Relaxed crystal structures

Tc2MnAs (Fm-3m), relaxed in r2SCAN:
{"group": "Fm-3m", "cell": {"a": 6.005}, "sites": [["Tc", "8c", 0.25, 0.25, 0.25], ["Mn", "4a", 0, 0, 0], ["As", "4b", 0.5, 0.5, 0.5]]}

TiMnIr2 (Fm-3m), relaxed in PBE:
{"group": "Fm-3m", "cell": {"a": 6.164}, "sites": [["Ir", "8c", 0.25, 0.25, 0.25], ["Mn", "4a", 0, 0, 0], ["Ti", "4b", 0.5, 0.5, 0.5]]}

HfMnIr2 (Fm-3m), relaxed in PBE:
{"group": "Fm-3m", "cell": {"a": 6.357}, "sites": [["Ir", "8c", 0.25, 0.25, 0.25], ["Mn", "4a", 0, 0, 0], ["Hf", "4b", 0.5, 0.5, 0.5]]}
